Relaxed surfaces of Ag2PS3 (P21/c)

Miller indices refer to the conventional cell with roughly a = 6.5 Å, b = 11.8 Å, c = 19.6 Å, beta = 93.6°. A slab's termination, or an adsorbate's site, needn't be the most stable one. Unless it was free, the lattice is the bulk crystal's, which may come from another functional.

A (12-1) slab (72 Ag, 36 P and 108 S atoms), relaxed in r2SCAN+rVV10 with the first 72 atoms held:
216
Lattice="17.5839 0 0 -3.8738 19.6008 0 0 0 26.9619" pbc="T T F"
S 15.997 0.036 11.505
S -1.509 12.152 11.746
Ag 7.147 3.223 11.843
S 16.006 3.399 11.834
S 6.259 5.702 11.759
S 9.648 13.194 11.807
Ag 0.872 13.035 11.905
P -1.562 15.651 11.94
Ag -1.426 19.099 11.94
P 6.117 18.446 12.045
Ag 12.773 11.371 12.08
Ag 3.733 5.512 12.205
Ag 12.268 6.965 12.177
Ag 9.376 7.747 12.223
S 13.178 13.812 12.176
S 14.028 9.077 12.275
P 8.998 11.314 12.267
S 0.427 15.602 12.3
S 11.056 4.078 12.541
S 10.571 10.016 12.485
Ag 2.776 18.48 12.504
S 8.691 0.319 12.607
S 8.013 18.94 12.618
S 1.329 6.24 12.712
P -2.446 13.698 12.701
S 7.084 15.23 12.728
S 3.743 16.031 12.663
P 15.83 1.613 12.807
Ag 5.811 9.477 12.918
S 1.708 1.752 12.968
S 4.332 11.585 13.145
S -2.443 17.105 13.065
Ag 12.674 17.713 13.13
Ag 0.955 8.806 13.195
P 5.638 16.573 13.244
Ag 11.549 1.814 13.415
Ag 4.379 1.334 13.547
P 6.416 6.175 13.718
Ag -0.62 5.035 13.832
S 7.722 11.164 13.816
Ag 11.099 13.943 13.767
S 14.498 5.644 13.897
S 14.22 1.396 13.994
Ag 6.243 13.272 14.044
P 0.098 1.535 14.155
S 4.97 7.518 14.234
S 10.725 16.509 14.25
S 4.041 3.809 14.344
S 8.311 6.717 14.298
P 14.5 9.05 14.261
S 7.237 2.829 14.355
S 0.998 18.671 14.421
Ag 9.278 4.269 14.458
S 1.483 12.733 14.477
S 11.627 7.147 14.662
P 3.056 11.435 14.695
S -1.974 13.672 14.687
Ag 2.678 15.002 14.739
S -1.124 8.937 14.786
Ag -0.214 15.784 14.785
Ag 8.321 17.237 14.757
P 5.937 4.303 14.917
Ag -0.719 11.378 14.882
Ag 13.48 3.65 15.022
P 13.616 7.098 15.022
Ag 11.182 9.714 15.056
S 13.632 19.35 15.128
Ag 4.907 19.526 15.119
S 2.406 9.555 15.155
S 13.563 10.597 15.216
S 5.795 17.046 15.203
S -0.069 3.112 15.457
S -0.796 18.981 7.1
P 2.789 14.932 7.318
S 11.526 4.82 7.4
S 3.705 11.571 7.398
S 3.006 2.701 7.479
P 11 17.457 7.5
Ag 13.722 3.816 7.554
S 6.006 5.674 7.607
S 15.285 9.335 7.712
S 0.477 12.642 7.668
S 14.59 12.654 7.746
S 4.796 15.353 7.813
S 15.895 2.859 7.895
Ag 0.186 10.253 7.928
S 1.569 8.198 7.973
Ag 0.616 3.54 8.103
P 2.444 12.901 8.247
S 11.698 14.328 8.233
P 14.132 10.868 8.268
S 8.424 15.387 8.313
S 12.897 17.763 8.323
Ag 2.494 18.159 8.344
S 9.87 19.076 8.258
P 2.878 0.887 8.385
S 6.274 0.982 8.379
Ag 5.627 13.121 8.388
Ag 16.344 0.561 8.493
S 9.082 10.706 8.799
P 10.388 15.738 8.81
Ag -0.406 17.222 8.783
Ag 4.92 3.963 8.891
S 1.833 15.939 8.92
Ag 7.751 4.916 9.025
Ag 14.211 7.581 8.982
Ag 7.88 17.78 8.981
Ag 4.867 6.988 9.181
P 11.373 5.249 9.343
S 12.6 10.497 9.479
Ag -1 13.346 9.529
Ag 10.625 8.819 9.564
Ag 10.78 12.52 9.619
Ag 8.285 0.457 9.731
S 1.294 0.664 9.672
P 4.737 0.868 9.753
S 2.046 4.878 9.802
S 9.802 6.519 9.779
P 1.725 8.267 9.95
Ag 4.128 10.605 9.902
S -2.059 15.704 9.949
Ag 14.404 2.7 9.987
S 8.92 2.96 10.014
S 12.044 1.906 10.059
S 5.719 17.951 10.101
S 13.164 5.806 10.202
S -1.049 6.187 10.208
S 2.789 12.875 10.302
Ag 4.298 15.144 10.327
P 7.891 10.588 10.425
S 6.338 11.931 10.435
Ag 7.41 14.36 10.35
Ag 13.061 16.118 10.402
P 10.859 3.425 10.602
P 0.891 6.299 10.692
S 3.637 8.345 10.73
S 10.584 16.204 10.815
S 0.809 18.735 10.849
Ag 0.783 2.929 10.872
S 7.219 8.731 10.86
S 0.656 9.766 10.883
Ag 9.822 18.741 10.853
S 4.717 2.504 10.971
Ag -1.475 8.464 11.143
Ag 13.529 14.285 15.819
S 11.211 0.644 15.991
Ag 15.145 0.219 16.09
Ag 2.232 4.007 16.109
S 11.245 4.014 16.113
S 1.47 6.544 16.147
S 11.398 12.983 16.079
S 4.835 14.017 16.102
S 8.417 14.404 16.232
P 11.163 16.45 16.27
P 1.195 19.324 16.36
S 5.716 10.818 16.527
P 4.163 12.161 16.537
Ag -1.007 6.631 16.56
Ag 7.756 7.604 16.635
Ag 4.644 8.388 16.612
S 9.265 9.874 16.659
S 13.103 16.561 16.754
S -1.11 16.942 16.76
S 7.008 0.188 16.948
S 3.884 1.241 16.903
S 6.335 4.797 16.861
Ag 1.524 0.448 16.975
S 14.113 7.045 17.013
P 10.329 14.481 17.012
Ag 7.926 12.143 17.06
P 11.191 2.28 17.209
Ag 7.643 2.691 17.231
S 2.253 16.23 17.183
S 10.008 17.871 17.16
S 14.634 2.484 17.29
Ag 1.274 10.229 17.343
Ag 13.054 9.402 17.433
Ag 1.429 13.929 17.398
S -0.546 12.252 17.483
P 0.681 17.5 17.619
Ag 7.187 15.761 17.781
Ag 4.303 17.832 17.937
Ag 4.174 4.969 17.981
S 10.221 6.809 18.042
Ag -2.156 15.168 17.98
Ag 7.134 18.785 18.071
Ag 12.46 5.527 18.179
P 1.666 7.011 18.152
S 2.972 12.043 18.163
Ag -0.416 2.587 18.469
S 9.654 2.166 18.583
P 13.05 2.261 18.577
Ag 9.561 4.59 18.618
S -0.843 4.986 18.639
S 3.63 7.362 18.649
Ag 6.427 9.627 18.573
S 2.184 3.673 18.704
S 0.356 8.421 18.729
P 9.61 9.847 18.714
P -2.078 11.881 18.694
Ag 11.438 19.208 18.859
Ag 11.868 12.496 19.034
S 10.485 14.551 18.989
S 0.033 0.289 19.067
S 7.258 7.396 19.149
S 15.048 10.095 19.215
S 14.353 13.414 19.25
S 11.577 10.107 19.294
S 6.048 17.075 19.355
Ag -1.668 18.932 19.408
S 12.922 0.447 19.483
P 1.054 5.291 19.462
P 9.265 7.817 19.644
S 8.349 11.177 19.564
S 0.528 17.929 19.562
S 12.85 3.767 19.862

A (11-3) slab (72 Ag, 36 P and 108 S atoms), relaxed in r2SCAN+rVV10 with the first 90 atoms held:
216
Lattice="13.5028 0 0 4.7168 25.0479 0 0 0 28.3741" pbc="T T F"
Ag 12.523 20.115 11.403
S 8.023 21.908 11.531
Ag 9.604 14.378 11.587
Ag 14.341 6.821 11.666
S 5.751 8.85 11.808
P 3.736 9.114 11.805
P 6.017 21.611 11.773
S 5.053 23.413 11.832
Ag 11.665 8.118 12.037
S 14.163 22.244 12.011
S 3.244 11.082 12.064
S 10.808 12.144 12.076
S 4.057 2.804 12.221
S 7.411 12.904 12.155
S 14.976 13.966 12.167
Ag 6.554 16.93 12.194
S 13.167 1.635 12.4
P 14.484 15.934 12.426
S 12.469 16.198 12.423
P 12.202 3.437 12.459
Ag 8.616 10.669 12.645
Ag 3.878 18.227 12.565
S 10.197 3.14 12.701
Ag 5.696 4.933 12.829
Ag 14.392 10.737 12.964
Ag 16.508 22.541 12.971
Ag 10.118 0.564 13.185
S 7.431 1.214 13.162
S 3.419 5.999 13.196
Ag 12.389 23.69 13.243
S 8.975 16.226 13.304
S 8.45 6.78 13.445
S 5.208 15.094 13.402
S 10.967 19.986 13.418
P 3.028 7.953 13.628
S 8.465 24.792 13.621
S 13.142 4.738 13.706
Ag 11.913 14.124 13.657
S 6.962 18.939 13.697
S 14.538 8.243 13.801
P 6.69 13.744 13.836
P 5.838 20.635 13.819
P 4.097 1.737 13.961
S 15.561 16.718 13.973
S 3.828 20.294 14.079
Ag 8.897 21.344 14.078
Ag 5.916 24.197 14.093
Ag 11.017 17.467 14.199
Ag 4.071 11.219 14.42
Ag 9.172 4.488 14.526
Ag 6.191 7.342 14.541
S 11.26 8.392 14.54
S 13.029 11.968 14.646
P 6.274 1.901 14.657
P 9.25 8.05 14.8
P 8.398 14.942 14.783
S 14.053 20.442 14.818
S 8.126 9.747 14.921
S 15.448 23.948 14.913
S 6.623 3.894 14.998
Ag 3.175 14.561 14.962
P 12.06 20.732 14.99
S 4.121 8.7 15.201
S 9.88 13.592 15.217
S 6.638 21.905 15.174
S 6.112 12.46 15.315
Ag 13.756 3.074 15.434
Ag 2.699 4.996 15.376
S 11.669 22.687 15.423
S 2.939 2.423 15.457
Ag 12.083 6.144 15.648
Ag 14.199 17.948 15.654
Ag 9.392 23.753 15.79
S 0.174 0.498 15.918
Ag 6.472 18.016 15.974
Ag 11.209 10.459 16.054
P 11.671 0.201 16.16
S 10.707 2.003 16.219
S 2.619 12.487 16.196
P 14.107 12.752 16.192
S 6.314 0.834 16.398
Ag 8.533 11.755 16.424
S 13.615 14.72 16.451
S 7.676 15.782 16.463
S 4.279 16.542 16.543
S 14.428 6.441 16.608
S 11.844 17.604 16.555
Ag 16.925 20.568 16.581
S 10.035 5.273 16.787
P 11.352 19.571 16.813
S 14.198 8.551 7.369
Ag 12.88 10.52 7.746
S 8.804 18.587 7.82
S 11.978 24.251 7.8
S 7.526 5.518 7.875
S 10.637 9.013 7.873
S 15.572 12.528 7.858
P 3.975 11.859 8.064
S 4.985 24.528 8.381
S 6.369 2.413 8.555
Ag 2.175 10.119 8.58
P 7.002 24.468 8.55
S 15.197 22.42 8.655
S 8.322 11.223 8.819
S 12.087 12.605 8.927
Ag 9.378 13.361 8.894
S 11.634 3.195 9.003
Ag 12.734 7.544 8.984
S 14.074 16.47 9.019
P 6.416 4.389 9.139
S 10.113 15.618 9.084
Ag 6.926 19.559 9.051
Ag 14.097 20.205 9.087
S 11.66 21.159 9.069
Ag 8.316 1.187 9.202
S 4.473 4.903 9.331
Ag 17.564 22.421 9.345
S 2.98 1.134 9.386
P 9.885 10.003 9.417
P 8.874 17.262 9.374
P 11.999 23.179 9.448
Ag 8.288 6.971 9.683
S 4.924 12.714 9.67
Ag 14.421 13.879 9.68
S 6.897 16.728 9.712
Ag 12.677 1.051 9.948
Ag 9.423 20.573 9.976
Ag 9.471 3.617 10.125
S 0.931 4.781 10.142
Ag 6.914 14.326 10.094
Ag 12.023 17.482 10.086
S 2.803 8.298 10.203
P 14.167 23.239 10.214
P 12.466 4.421 10.4
Ag 6.436 10.771 10.433
P 11.553 11.288 10.403
S 3.68 16.811 10.412
S 5.115 20.356 10.429
S 10.054 0.135 10.534
S 11.325 6.132 10.464
Ag 5.273 6.84 10.504
P 15.179 17.097 10.595
Ag 5.811 1.362 10.853
S 13.053 10.001 10.876
S 7.374 4.555 11.005
S 9.253 8.808 10.975
S 9.765 18.201 10.976
S 10.858 23.79 11.02
Ag 8.063 24.396 11.029
Ag 1.705 2.508 11.162
Ag 3.807 14.351 11.166
S 14.888 19.037 11.151
P 9.069 7.072 16.841
S 9.307 19.803 16.838
Ag 14.237 21.968 16.871
Ag 5.29 14.237 17.037
S 7.056 6.775 17.107
Ag 2.856 8.278 17.286
S 13.921 9.708 17.424
Ag 8.672 1.114 17.458
S 7.662 24.204 17.515
Ag 7.039 4.289 17.603
S 4.246 4.831 17.605
Ag 11.314 14.323 17.644
S 5.296 10.627 17.725
S 5.727 19.762 17.713
Ag 4.601 2.235 17.814
S 15.513 18.628 17.85
P 13.466 11.589 18.037
S 13.892 3.439 18.071
S 10.046 8.314 18.14
S 11.439 11.809 18.179
Ag 8.041 14.164 18.25
Ag 8.57 17.898 18.24
S 17.17 22.474 18.187
P 16.138 24.234 18.222
P 3.546 17.306 18.3
P 14.45 5.396 18.393
S 12.326 20.379 18.385
Ag 0.878 0.015 18.482
S 14.164 23.907 18.486
Ag 5.641 8.178 18.618
Ag 3.224 12.876 18.601
Ag 6.171 22.134 18.604
Ag 11.241 2.582 18.657
Ag 9.032 21.332 18.703
Ag 14.305 14.835 18.876
S 10.642 23.552 18.87
S 8.214 11.897 19.017
S 10.178 15.998 19.089
Ag 13.339 18.203 19.134
S 7.403 2.492 19.238
P 3.112 5.436 19.188
Ag 11.049 6.244 19.26
P 8.788 24.145 19.284
Ag 2.145 2.355 19.417
Ag 14.426 8.391 19.416
P 6.236 11.307 19.375
P 5.044 18.656 19.364
S 12.254 0.423 19.617
S 3.448 7.435 19.627
Ag 8.258 8.997 19.557
S 14.428 12.302 19.653
Ag 5.707 15.134 19.708
S 3.039 15.91 19.667
S 6.658 17.334 19.746
S 13.414 6.185 19.963
S 4.053 1.001 20.069
P 8.111 4.203 20.072
S 10.127 4.136 20.232
S 5.116 12.858 20.216
P 11.315 17.086 20.391
S 7.837 22.735 20.466
S 13.168 16.299 20.639
S 3.128 4.326 20.815
S 6.374 9.822 20.794

A (11-3) slab (72 Ag, 36 P and 108 S atoms), relaxed in r2SCAN+rVV10 with the first 100 atoms held:
216
Lattice="13.5028 0 0 4.7168 25.0479 0 0 0 29.2719" pbc="T T F"
Ag 12.083 6.144 11.587
Ag 14.199 17.948 11.594
Ag 9.392 23.753 11.729
S 0.174 0.498 11.857
Ag 6.472 18.016 11.914
Ag 11.209 10.459 11.993
P 11.671 0.201 12.099
S 2.619 12.487 12.135
P 14.107 12.752 12.132
S 10.707 2.003 12.158
S 6.314 0.834 12.337
Ag 8.533 11.755 12.364
S 13.615 14.72 12.391
S 7.676 15.782 12.403
S 14.428 6.441 12.548
S 4.279 16.542 12.482
S 11.844 17.604 12.494
Ag 16.925 20.568 12.521
S 10.035 5.273 12.727
S 9.337 19.836 12.75
P 9.071 7.075 12.786
P 11.352 19.571 12.753
Ag 14.249 21.865 12.892
S 7.065 6.778 13.028
Ag 5.484 14.307 12.971
Ag 2.564 8.57 13.155
Ag 8.659 1.131 13.298
Ag 11.26 14.375 13.291
Ag 6.986 4.201 13.511
S 4.3 4.852 13.488
S 13.79 9.637 13.523
Ag 4.54 2.28 13.57
S 5.843 19.863 13.63
S 15.579 18.732 13.728
S 7.835 23.623 13.745
S 5.318 10.418 13.772
S 14.119 3.382 13.947
S 10.01 8.376 14.032
P 13.399 11.591 13.955
Ag 8.781 17.762 13.984
S 17.333 22.577 14.024
S 11.406 11.881 14.128
P 16.209 24.273 14.146
P 3.558 17.381 14.163
P 14.468 5.375 14.288
S 12.43 20.356 14.299
Ag 11.57 2.787 14.42
S 14.199 23.932 14.406
Ag 5.765 24.982 14.404
Ag 7.885 21.105 14.526
Ag 14.442 14.856 14.746
Ag 6.04 8.126 14.852
Ag 3.059 10.979 14.868
S 8.128 12.03 14.866
P 3.142 5.539 14.984
S 9.897 15.605 14.973
P 6.118 11.688 15.126
P 5.266 18.58 15.109
S 10.921 24.08 15.144
S 7.6 2.538 15.24
S 4.994 13.385 15.248
S 3.491 7.532 15.325
Ag 13.546 18.199 15.288
P 8.928 24.37 15.317
S 12.292 0.495 15.5
S 14.492 12.338 15.527
S 6.748 17.229 15.544
S 16.483 16.098 15.642
S 3.82 1.277 15.749
Ag 13.07 8.634 15.702
S 13.31 6.061 15.784
Ag 10.624 6.712 15.761
Ag 8.951 9.782 15.974
Ag 11.067 21.586 15.981
Ag 1.543 2.343 16.116
S 10.545 4.136 16.244
Ag 16.843 21.654 16.301
Ag 8.078 14.097 16.38
P 8.539 3.839 16.486
S 7.575 5.641 16.545
S 12.99 16.125 16.522
P 10.975 16.39 16.519
S 3.182 4.472 16.724
Ag 5.402 15.393 16.751
S 10.483 18.358 16.778
S 4.545 19.42 16.79
S 11.296 10.079 16.935
S 14.65 20.18 16.869
S 8.712 21.242 16.881
Ag 13.793 24.206 16.908
S 6.903 8.91 17.114
P 8.22 23.209 17.14
S 6.205 23.474 17.137
P 5.939 10.712 17.173
Ag 6.401 0.455 17.279
S 3.933 10.415 17.415
Ag 15.855 17.945 17.358
Ag 12.935 12.208 17.543
Ag 5.527 4.769 17.685
Ag 8.128 18.013 17.678
S 14.825 18.48 7.268
S 13.246 1.521 8.048
S 7.627 12.706 8.112
S 3.904 2.852 8.151
S 3.557 6.345 8.313
S 12.41 16.313 8.282
P 14.211 17.121 8.442
S 10.198 2.94 8.652
P 12.148 2.918 8.748
Ag 1.908 4.556 8.858
S 7.274 1.134 8.969
S 5.146 14.748 8.96
P 2.908 8.237 9.073
S 8.853 16.311 9.18
Ag 5.995 16.957 9.173
S 10.919 20.136 9.344
S 8.377 6.802 9.378
P 5.744 20.898 9.43
Ag 11.024 23.883 9.449
S 8.497 24.796 9.414
Ag 5.069 4.908 9.516
S 13.036 4.564 9.567
S 14.466 7.754 9.569
P 6.781 13.661 9.624
S 6.886 19.088 9.616
Ag 9.266 11.596 9.666
P 4.054 1.75 9.805
S 15.379 16.409 9.927
S 17.259 20.553 10.02
Ag 9.052 0.053 10.138
Ag 10.645 17.675 10.228
Ag 9.376 4.612 10.32
Ag 12.003 14.979 10.299
Ag 8.85 21.073 10.33
S 11.212 8.415 10.435
Ag 13.887 9.884 10.387
Ag 3.644 18.163 10.442
S 13.066 12.119 10.509
Ag 6.347 24.166 10.521
P 6.223 1.877 10.562
Ag 6.187 7.3 10.578
P 8.359 15.033 10.635
P 9.246 8.035 10.73
Ag 3.462 14.279 10.72
S 14.032 20.417 10.716
S 15.667 23.854 10.842
S 6.754 3.831 10.896
S 8.084 9.712 10.873
Ag 5.056 10.399 10.938
P 12.051 20.729 10.92
S 3.95 8.26 11.018
S 9.917 13.706 11.082
S 6.661 21.825 11.124
Ag 13.994 3.069 11.341
S 6.188 12.529 11.261
S 3.008 2.406 11.41
Ag 2.929 5.307 11.354
S 11.753 22.667 11.511
S 10.574 13.294 17.761
Ag 1.178 5.607 17.918
Ag 3.616 7.844 17.931
S 14.602 8.507 17.862
S 16.139 23.432 18.011
S 15.666 14.137 18.148
S 12.409 22.255 18.19
Ag 12.554 0.514 18.334
S 13.66 2.654 18.254
S 9.526 1.202 18.398
S 10.856 7.082 18.376
S 6.66 12.107 18.429
P 10.276 15.232 18.352
P 8.364 2.878 18.542
S 8.295 15.545 18.556
P 13.967 20.929 18.637
Ag 5.362 21.683 18.552
Ag 11.423 3.614 18.694
P 11.387 9.037 18.71
S 6.398 2.499 18.837
Ag 2.477 11.795 18.751
Ag 5.18 17.798 18.83
S 9.261 23.842 18.763
Ag 3.723 1.03 18.885
Ag 13.476 14.888 18.942
Ag 8.234 6.301 18.952
Ag 11.681 18.287 19.044
Ag 10.323 20.982 18.973
Ag 8.558 10.86 19.133
S 5.068 15.409 19.252
S 6.948 19.552 19.345
P 13.556 9.164 19.467
P 15.546 22.301 19.648
Ag 13.061 24.366 19.606
S 3.144 3.159 19.703
S 4.574 6.35 19.705
S 15.44 16.873 19.656
Ag 12.541 6.006 19.756
Ag 11.303 12.078 19.823
P 3.08 15.063 19.842
S 9.233 4.111 19.894
S 13.829 11.166 19.858
S 11.408 15.825 19.928
Ag 16.332 19.004 20.098
S 13.474 19.651 20.091
P 1.199 2.676 20.199
S 10.336 9.78 20.303
S 17.181 21.214 20.312
Ag 2.199 6.358 20.414
P 5.463 7.995 20.524
S 7.412 7.973 20.62
P 8.116 18.84 20.83
S 14.053 4.568 20.959
S 9.917 19.648 20.99
S 13.706 8.061 21.12
S 4.364 9.392 21.224
S 14.7 23.255 21.16
S 7.501 17.481 22.004
